Relaxed structures: amorphous Zr39Si27Ti21Ni13

A learned potential made each cell by melting and quenching, and DFT then relaxed it at 0 K.

A cell of the glass, with its volume free (13 Ni, 27 Si, 21 Ti and 39 Zr atoms), relaxed in r2SCAN:
100
Lattice="12.0442 0 0 0 12.0442 0 0 0 12.0442" pbc="T T T"
Zr 3.398 10.47 0.019
Zr 9.668 6.512 0.124
Zr 8.473 10.211 0.101
Zr 3.561 1.869 0.232
Zr 5.89 4.862 0.236
Ni 0.099 5.833 0.649
Ni 11.003 9.656 0.587
Si 6.05 9.394 0.685
Zr 0.549 0.229 0.782
Si 2.273 7.569 1.138
Zr 9.215 0.646 1.383
Ti 11.072 3.492 1.399
Zr 5.916 11.933 1.447
Si 8.108 4.763 1.742
Ni 6.927 2.569 1.811
Ni 4.159 6.444 1.956
Ti 11.808 7.728 2.022
Si 9.386 8.499 2.075
Si 3.873 4.218 2.213
Zr 6.951 7.272 2.155
Zr 1.464 9.903 2.222
Si 3.258 0.039 2.397
Zr 1.795 2.521 2.54
Zr 4.371 9.143 2.741
Ti 10.834 10.522 2.937
Ti 9.989 5.91 2.969
Si 11.357 1.379 3.122
Ti 4.871 2.043 3.097
Zr 1.453 5.487 3.102
Zr 7.599 10.177 3.261
Ni 2.303 7.821 3.433
Zr 8.994 2.881 3.512
Ti 6.178 4.698 3.471
Si 7.341 0.749 3.589
Si 11.37 3.957 4.039
Ni 9.648 0.223 4.155
Ti 4.534 6.661 4.339
Zr 5.14 11.496 4.558
Zr 1.299 11.879 4.56
Ni 3.254 1.373 4.728
Ni 6.687 2.68 4.675
Ni 11.571 6.395 4.665
Zr 9.406 8.317 4.799
Ni 1.013 2.676 4.869
Si 7.113 6.666 4.979
Zr 0.334 8.828 4.991
Zr 3.607 4.006 5.134
Ni 6.022 8.719 5.052
Ti 9.168 5.033 5.376
Ni 2.288 6.663 5.467
Zr 3.159 9.238 5.736
Si 10.863 10.965 5.703
Zr 10.842 1.885 6.093
Zr 8.191 0.082 6.316
Zr 0.583 4.81 6.388
Si 7.704 9.519 6.442
Zr 5.381 1.654 6.531
Ti 6.198 4.727 6.491
Si 8.157 2.85 6.575
Si 3.331 11.741 6.705
Si 10.614 6.671 6.797
Ti 4.68 7.336 7.014
Zr 1.999 2.036 7.082
Ni 3.104 5.456 7.41
Ti 5.542 10.504 7.393
Ti 1.22 7.576 7.485
Ti 0.984 10.909 7.58
Zr 7.899 7.066 7.668
Zr 10.566 9.127 7.815
Si 4.294 3.571 7.938
Ti 9.485 4.494 7.992
Si 10.61 11.82 8.02
Si 11.63 3.241 8.338
Si 6.596 0.489 8.698
Ti 3.364 9.411 8.903
Ti 6.816 3.327 8.956
Si 5.891 8.544 9.067
Zr 8.211 10.336 9.078
Zr 9.2 1.629 9.153
Zr 3.827 0.796 9.261
Zr 5.221 5.855 9.348
Zr 2.005 3.924 9.424
Zr 11.462 6.327 9.41
Si 2.564 6.738 9.489
Ti 0.472 1.227 9.56
Si 8.168 5.482 10.013
Si 1.647 11.086 10.134
Si 4.566 3.408 10.403
Si 10.082 8.688 10.506
Ti 5.727 10.686 10.455
Ti 11.048 11.114 10.456
Ti 11.102 4.135 10.686
Ti 7.412 7.826 10.913
Zr 0.891 8.547 10.96
Zr 6.541 1.507 11.233
Si 10.774 1.645 11.432
Zr 4.393 7.738 11.497
Zr 8.617 3.283 11.658
Si 0.992 2.777 11.818
Zr 2.51 5.143 11.975

A cell of the glass, with its volume free (13 Ni, 27 Si, 21 Ti and 39 Zr atoms), relaxed in r2SCAN:
100
Lattice="12.0721 0 0 0 12.0721 0 0 0 12.0721" pbc="T T T"
Ti 4.511 3.625 0.279
Ti 11.251 1.164 0.385
Zr 2.23 1.499 0.529
Zr 9.538 3.706 0.508
Si 1.798 7.781 0.699
Si 4.741 0.431 0.932
Zr 9.288 8.93 0.926
Si 4.368 6.145 1.136
Si 9.116 11.882 1.127
Zr 2.271 10.465 1.262
Ti 11.429 10.757 1.43
Zr 1.7 5.103 1.609
Ti 7.159 1.622 1.681
Zr 6.719 4.616 1.659
Ti 8.846 6.364 1.833
Si 4.934 10.129 1.884
Ni 0.044 2.811 2.134
Ni 4.557 2.35 2.293
Si 11.12 5.132 2.326
Ti 6.255 7.796 2.305
Si 0.92 0.42 2.503
Zr 11.915 7.952 2.606
Si 2.424 2.806 3.007
Ti 7.662 10.809 2.98
Zr 3.26 8.251 3.178
Zr 10.517 0.862 3.395
Zr 3.652 0.035 3.531
Si 10.247 9.988 3.531
Zr 9.048 3.688 3.65
Zr 4.068 5.146 3.69
Si 5.586 9.649 4.095
Si 8.006 0.94 4.206
Si 6.901 5.668 4.164
Si 1.519 6.348 4.334
Ni 1.13 1.461 4.408
Zr 5.969 2.635 4.44
Zr 8.343 8.339 4.361
Zr 0.76 10.575 4.406
Zr 0.226 3.833 4.635
Zr 10.876 6.459 4.926
Ti 9.378 11.206 5.612
Zr 3.141 2.906 5.701
Si 3.409 6.968 5.738
Zr 5.876 7.744 5.928
Si 2.159 0.2 5.968
Si 4.532 0.647 6.008
Ni 7.624 3.835 5.955
Zr 6.666 11.178 6.023
Si 9.972 4.148 6.223
Ti 10.839 9.208 6.237
Zr 3.689 10.013 6.179
Ti 8.257 6.131 6.366
Zr 11.723 1.234 6.597
Zr 8.681 1.673 6.733
Zr 5.245 4.897 6.725
Zr 1.133 8.188 6.666
Ti 1.662 5.374 6.828
Ni 1.366 3.044 7.494
Ti 5.835 2.069 7.648
Zr 8.491 8.795 7.598
Ni 11.06 3.39 8.015
Zr 10.788 6.231 7.988
Si 10.274 11.399 8.117
Ti 3.109 1.174 8.187
Zr 0.948 10.923 8.183
Si 5.173 11.59 8.322
Si 6.65 6.705 8.354
Zr 3.731 7.146 8.46
Zr 8.05 4.218 8.64
Ni 3.5 9.789 8.664
Ti 7.779 11.604 8.923
Ti 3.459 4.101 8.971
Si 1.015 6.903 9.168
Ni 7.549 1.918 9.384
Ti 0.77 4.412 9.363
Zr 5.965 9.168 9.369
Zr 11.002 8.882 9.467
Ni 5.575 3.433 9.634
Zr 10.012 1.801 9.666
Zr 0.834 1.523 9.824
Si 10.428 4.49 10.132
Zr 8.703 6.66 10.311
Ti 1.88 8.947 10.35
Ni 3.523 2.083 10.363
Si 8.449 9.377 10.357
Ti 5.691 1.091 10.641
Zr 3.499 11.352 10.638
Ti 5.652 5.785 10.672
Ti 10.184 11.215 10.879
Ti 2.794 6.125 10.992
Si 0.725 11.215 11.153
Si 2.186 3.755 11.291
Si 7.07 3.223 11.395
Ni 8.282 1.036 11.48
Ni 12.036 3.437 11.671
Zr 11.603 6.445 11.7
Si 6.981 7.87 11.908
Zr 4.324 8.502 11.869
Ni 12.034 9.065 12.012
Zr 6.827 10.764 12.061

A cell of the glass, with its volume free (13 Ni, 27 Si, 21 Ti and 39 Zr atoms), relaxed in r2SCAN:
100
Lattice="12.0586 0 0 0 12.0586 0 0 0 12.0586" pbc="T T T"
Ti 0.685 8.628 0.046
Ni 10.958 0.532 0.317
Ti 7.557 5.804 0.433
Zr 11.535 3.925 0.688
Zr 4.667 5.461 0.896
Zr 5.568 8.034 1.019
Ti 5.928 10.757 1.158
Si 3.92 0.09 1.298
Si 2.742 7.63 1.319
Zr 5.695 2.325 1.43
Si 3.014 3.529 1.494
Si 10.764 8.444 1.592
Zr 8.829 3.127 1.678
Ni 11.941 6.446 1.796
Zr 8.393 0.203 1.871
Zr 8.212 8.948 1.858
Zr 1.079 11.512 2.071
Si 11.086 1.505 2.342
Ni 1.093 2.543 2.355
Ti 1.755 5.355 2.619
Ti 3.452 9.924 2.658
Si 6.84 4.727 2.814
Zr 9.525 6.073 2.811
Ti 10.444 10.741 2.832
Ti 3.202 1.549 3.146
Si 5.783 9.405 3.429
Zr 0.658 8.625 3.469
Ti 3.995 7.409 3.643
Ti 5.376 11.986 3.684
Zr 4.385 4.453 3.901
Zr 11.504 3.965 4.088
Zr 6.821 2.26 4.438
Zr 7.065 7.314 4.352
Ni 11.539 6.596 4.546
Si 9.792 8.41 4.497
Zr 0.694 0.986 4.597
Zr 9.648 1.149 4.607
Si 2.041 3.358 4.567
Si 8.92 3.919 4.58
Si 2.885 11.51 4.584
Zr 7.951 10.637 4.652
Zr 1.919 6.021 5.31
Si 2.525 8.877 5.295
Ti 10.87 10.576 5.549
Ti 6.721 4.89 5.604
Zr 3.995 1.68 5.84
Zr 4.803 10.028 6.079
Si 6.347 0.224 6.244
Zr 9.461 6.087 6.233
Zr 4.451 6.837 6.351
Si 3.556 4.245 6.658
Si 11.894 5.138 6.676
Ti 10.323 3.05 6.779
Si 11.451 0.669 6.852
Ni 7.987 3.315 6.851
Zr 12.034 7.99 7.013
Zr 1.736 11.165 7.049
Ni 6.977 6.937 7.119
Zr 1.144 2.821 7.194
Zr 8.791 9.023 7.291
Zr 8.833 0.406 7.435
Si 2.723 8.467 7.777
Ni 11.149 10.588 7.911
Si 4.32 0.262 8.063
Ti 5.543 4.821 8.192
Ti 6.431 2.011 8.266
Zr 2.093 5.66 8.408
Ti 5.486 7.936 8.728
Zr 6.64 10.81 8.671
Si 9.915 7.136 8.838
Si 8.88 2.867 9.011
Zr 3.504 2.664 9.084
Ti 8.017 5.5 9.074
Zr 11.055 4.726 9.212
Ti 3.715 10.256 9.214
Zr 11.509 0.647 9.521
Ti 1.058 9.687 9.456
Si 9.266 10.724 9.482
Ni 2.269 0.083 9.736
Ni 10.783 9.003 9.759
Si 0.282 7.179 9.915
Si 0.846 3.099 10.112
Si 4.112 5.098 10.277
Zr 7.918 8.348 10.449
Ni 6.007 6.355 10.573
Zr 3.245 7.713 10.59
Ti 6.373 3.572 10.657
Zr 5.115 0.514 10.791
Zr 8.327 0.939 10.832
Ni 10.516 2.495 10.916
Si 5.426 9.671 10.867
Si 9.031 4.188 11.126
Ni 7.572 10.667 11.507
Si 0.663 11.247 11.487
Ni 4.067 3.175 11.575
Zr 1.686 5.358 11.613
Zr 10.221 6.744 11.63
Ti 3.054 10.273 11.906
Ti 10.19 10.334 11.899
Zr 2.045 1.526 11.996

A cell of the glass, with its volume free (13 Ni, 27 Si, 21 Ti and 39 Zr atoms), relaxed in r2SCAN:
100
Lattice="12.0483 0 0 0 12.0483 0 0 0 12.0483" pbc="T T T"
Ti 5.262 0.052 0.447
Zr 2.421 11.083 0.372
Si 7.154 2.023 0.465
Zr 8.932 11.987 0.563
Ti 0.173 6.729 0.686
Zr 4.814 9.12 0.8
Si 1.553 4.456 1.115
Si 3.989 4.297 1.227
Ni 1.38 8.926 1.181
Si 10.387 4.495 1.356
Zr 7.637 4.551 1.447
Zr 11.127 9.928 1.463
Zr 0.084 2.104 1.74
Zr 2.991 6.745 1.705
Si 6.663 7.179 1.867
Zr 7.622 9.719 1.997
Si 2.979 1.031 2.29
Zr 9.608 7.061 2.301
Zr 5.338 2.401 2.536
Si 6.918 0.164 2.623
Zr 8.855 2.078 2.742
Si 2.877 9.365 2.779
Si 10.668 0.065 2.912
Ti 0.151 5.424 3.106
Ti 4.6 11.202 3.121
Ti 5.265 5.371 3.19
Zr 1.227 11.429 3.363
Zr 2.56 3.591 3.475
Zr 0.471 8.09 3.629
Ni 10.012 9.301 3.744
Zr 5.028 8.295 3.933
Ni 7.554 6.015 4.029
Ti 9.664 4.39 4.095
Si 7.13 3.722 4.153
Si 3.164 6.22 4.365
Ti 8.732 11.58 4.583
Ni 0.208 3.84 4.724
Ni 6.611 10.525 4.71
Ti 3.379 1.153 4.826
Zr 7.926 8.318 4.908
Zr 11.422 1.521 5.008
Zr 6.223 1.231 5.088
Ti 11.449 10.59 5.206
Ti 10.357 6.736 5.312
Zr 2.446 9.411 5.621
Si 5.938 6.54 5.774
Si 4.687 11.113 5.775
Ti 8.707 2.272 5.868
Zr 4.656 3.996 5.905
Zr 1.109 5.962 6.029
Si 1.472 0.05 6.176
Ni 3.786 7.049 6.386
Ti 10.81 4.141 6.63
Si 0.048 8.402 6.625
Ti 1.784 2.915 6.687
Zr 7.977 4.986 6.767
Si 9.872 0.087 6.92
Ti 5.53 9.013 6.976
Zr 9.507 9.492 7.003
Ti 7.226 11.73 7.262
Zr 4.157 1.015 7.583
Si 6.566 2.415 7.663
Ni 3.167 10.675 7.696
Si 3.014 5.246 7.795
Si 7.717 7.724 7.871
Ti 0.02 10.718 7.927
Ti 11.61 1.868 8.146
Ti 10.586 6.779 8.157
Ni 1.621 0.539 8.383
Ti 0.576 4.728 8.545
Zr 5.438 6.242 8.515
Zr 2.179 7.901 8.54
Ti 8.909 1.896 8.575
Ni 7.156 9.814 8.923
Si 9.916 4.286 9.097
Zr 4.469 3.35 9.204
Ni 8.137 6.015 9.282
Si 1.811 2.536 9.428
Ni 9.27 8.408 9.541
Zr 9.395 11.157 9.623
Si 1.923 10.671 9.668
Zr 4.715 10.241 9.835
Zr 6.582 0.886 10.02
Ti 7.322 3.854 9.973
Ni 3.36 0.499 10.13
Si 0.283 6.599 10.194
Si 4.291 7.622 10.539
Zr 11.777 9.228 10.534
Zr 2.709 5.318 10.744
Zr 0.094 0.522 10.771
Zr 7.072 7.898 10.895
Zr 12.039 3.822 11.121
Zr 9.773 6.132 11.233
Si 2.106 8.03 11.338
Si 7.01 10.526 11.33
Zr 9.55 2.569 11.399
Zr 5.648 5.6 11.719
Ni 5.316 3.066 11.765
Si 9.325 8.996 11.851
Zr 2.793 2.219 11.991

A cell of the glass, with its volume free (13 Ni, 27 Si, 21 Ti and 39 Zr atoms), relaxed in r2SCAN:
100
Lattice="12.0756 0 0 0 12.0756 0 0 0 12.0756" pbc="T T T"
Si 9.856 9.236 0.037
Ti 3.448 6.357 0.247
Si 7.293 4.312 0.364
Zr 4.102 1.234 0.543
Zr 9.062 11.93 0.521
Ni 9.234 3.112 0.989
Ni 1.045 6.955 0.963
Si 5.369 7.903 1.027
Si 3.645 3.819 1.099
Zr 3.895 10.236 1.166
Zr 11.793 4.636 1.274
Ti 0.212 9.615 1.348
Ni 8.726 5.691 1.404
Ti 10.647 7.235 1.402
Si 11.821 0.025 1.498
Ti 7.777 7.816 1.793
Zr 1.503 2.199 1.912
Zr 6.825 2.146 1.981
Zr 5.68 5.357 2.197
Ti 10.623 2.101 2.516
Zr 6.625 10.966 2.514
Ti 2.161 8.213 2.682
Zr 9.729 9.849 2.743
Zr 2.384 5.165 2.946
Ni 4.569 0.422 3.029
Si 8.709 0.485 3.188
Zr 2.114 11.341 3.326
Ti 4.014 2.701 3.556
Zr 9.249 4.469 3.56
Ni 9.255 7.232 3.576
Zr 4.852 8.238 3.666
Si 12.073 3.92 3.832
Zr 11.914 6.719 3.911
Si 7.586 8.98 4.15
Si 6.628 3.683 4.245
Si 0.32 9.428 4.393
Zr 11.054 11.853 4.441
Si 4.97 10.882 4.74
Zr 7.011 6.497 4.874
Si 2.606 6.896 4.967
Ti 5.85 1.336 5.141
Zr 1.282 1.819 5.098
Ti 8.025 11.305 5.228
Ni 3.423 0.408 5.303
Ti 8.953 1.922 5.343
Zr 4.535 4.782 5.631
Si 9.834 6.182 5.653
Ti 2.998 9.423 5.654
Ti 1.657 4.637 5.798
Zr 9.877 8.961 5.788
Si 4.709 7.465 6.23
Ti 11.076 3.945 6.333
Si 3.51 2.353 6.637
Zr 7.955 4.416 6.605
Si 11.221 1.318 6.681
Zr 0.517 7.463 6.767
Zr 6.463 9.418 6.75
Zr 0.835 11.082 6.901
Si 7.431 0.829 7.138
Si 8.147 7.256 7.16
Ni 2.967 6.472 7.276
Ti 9.791 11.478 7.538
Ni 1.186 2.731 7.62
Zr 4.511 11.862 7.573
Zr 5.831 2.783 8.098
Ni 0.79 5.205 8.142
Si 11.104 9.253 8.189
Zr 5.912 6.26 8.32
Zr 9.375 2.55 8.442
Ti 3.167 4.311 8.395
Zr 10.042 5.942 8.442
Zr 3.689 8.861 8.462
Ni 1.198 9.034 8.777
Ti 0.172 1.032 9.034
Si 11.674 3.685 9.259
Si 1.891 6.791 9.278
Zr 8.806 8.721 9.386
Si 2.143 11.181 9.353
Zr 7.318 11.488 9.417
Ti 2.948 1.709 9.518
Si 7.608 4.452 9.479
Si 6.195 8.953 9.482
Si 9.779 0.46 9.977
Ni 3.923 6.251 9.974
Si 5.32 1.172 10.126
Zr 11.564 10.656 10.463
Zr 11.663 7.344 10.633
Ti 4.411 10.922 10.581
Zr 5.047 3.942 10.886
Zr 7.761 2.115 10.984
Zr 1.717 4.141 11.036
Ni 4.648 8.393 11.013
Zr 9.808 4.737 11.173
Ti 6.644 6.616 11.276
Zr 2.084 8.911 11.264
Ni 8.995 7.238 11.48
Zr 11.387 1.965 11.595
Ti 7.086 9.509 11.824
Ti 1.757 11.808 11.895
Si 6.385 11.956 12.031

A cell of the glass, with its volume free (13 Ni, 27 Si, 21 Ti and 39 Zr atoms), relaxed in r2SCAN:
100
Lattice="12.062 0 0 0 12.062 0 0 0 12.062" pbc="T T T"
Ti 7.218 4.702 0.177
Si 9.207 7.076 0.288
Si 9.967 12.06 0.467
Zr 5.589 2.04 0.554
Ti 2.332 2.189 0.641
Ti 7.008 8.146 0.799
Ti 10.734 9.458 0.821
Ti 4.232 4.721 0.889
Si 7.628 0.401 1.112
Ni 0.895 4.367 1.061
Ti 6.017 10.613 1.134
Zr 1.675 9.215 1.282
Zr 11.737 6.782 1.492
Si 2.386 6.261 1.742
Zr 0.212 11.815 1.88
Zr 9.167 2.31 2.137
Zr 4.381 8.125 2.051
Zr 3.476 11.86 2.141
Si 10.957 4.333 2.178
Si 6.235 6.082 2.214
Si 0.055 2.282 2.427
Si 9.161 8.276 2.419
Si 4.073 2.746 2.663
Zr 8.886 10.871 2.812
Ti 8.878 5.775 2.861
Ti 6.512 3.667 2.961
Ni 2.098 1.685 3.264
Zr 6.041 0.575 3.397
Zr 1.648 4.253 3.552
Ti 6.76 8.378 3.565
Ti 4.271 5.291 3.702
Zr 11.498 9.145 3.661
Si 1.872 10.325 3.748
Ni 10.628 0.717 3.909
Si 11.459 6.124 4.285
Zr 2.012 7.474 4.252
Ni 8.491 3.918 4.546
Ti 0.735 0.488 4.776
Zr 10.991 3.342 4.849
Ni 3.191 0.088 4.889
Zr 4.351 10.027 4.913
Si 4.725 7.442 5.009
Si 7.166 10.591 5.033
Zr 8.449 1.055 5.143
Ti 7.053 6.054 5.139
Zr 9.047 8.43 5.21
Si 10.339 10.981 5.338
Zr 3.805 2.535 5.394
Si 11.818 7.728 6.099
Zr 6.746 3.32 6.159
Si 1.135 2.683 6.26
Zr 1.286 5.408 6.396
Zr 1.356 9.957 6.419
Ti 9.828 5.685 6.481
Zr 5.621 0.158 6.621
Zr 4.442 5.294 6.72
Ni 8.537 10.983 6.924
Si 9.313 3.002 6.981
Zr 6.414 8.652 6.954
Zr 11.119 0.88 7.103
Ti 3.293 7.916 7.281
Zr 2.389 0.539 7.476
Ni 6.796 5.943 7.594
Ti 10.556 9.547 7.578
Si 4.09 10.316 7.759
Ni 9.018 7.538 7.855
Si 4.905 2.367 8.094
Zr 7.668 1.132 8.344
Ti 2.489 3.252 8.437
Zr 11.535 3.817 8.376
Si 0.245 11.137 8.587
Zr 0.302 7.243 8.729
Si 2.719 5.895 8.769
Si 8.234 9.588 8.827
Ni 4.853 7.201 9.016
Zr 8.05 4.171 9.087
Si 10.045 5.995 9.173
Ni 9.955 2.226 9.387
Zr 2.283 9.851 9.734
Zr 9.73 11.75 9.747
Ti 1.142 1.092 9.948
Zr 4.985 4.698 9.876
Zr 7.492 7.034 10.013
Zr 4.222 0.282 10.086
Zr 5.749 9.559 10.095
Ni 6.162 2.374 10.17
Ti 10.167 8.393 10.314
Ni 3.563 2.706 10.679
Si 6.815 0.012 10.836
Zr 1.513 4.501 10.786
Ti 11.862 10.777 11.062
Zr 3.136 7.268 11.171
Si 0.486 8.198 11.215
Ti 8.405 2.122 11.286
Zr 10.082 4.73 11.57
Zr 11.428 2.18 11.688
Ni 5.563 6.569 11.722
Ti 8.361 10.15 11.676
Si 2.08 11.694 11.881
Si 3.865 10.018 11.966
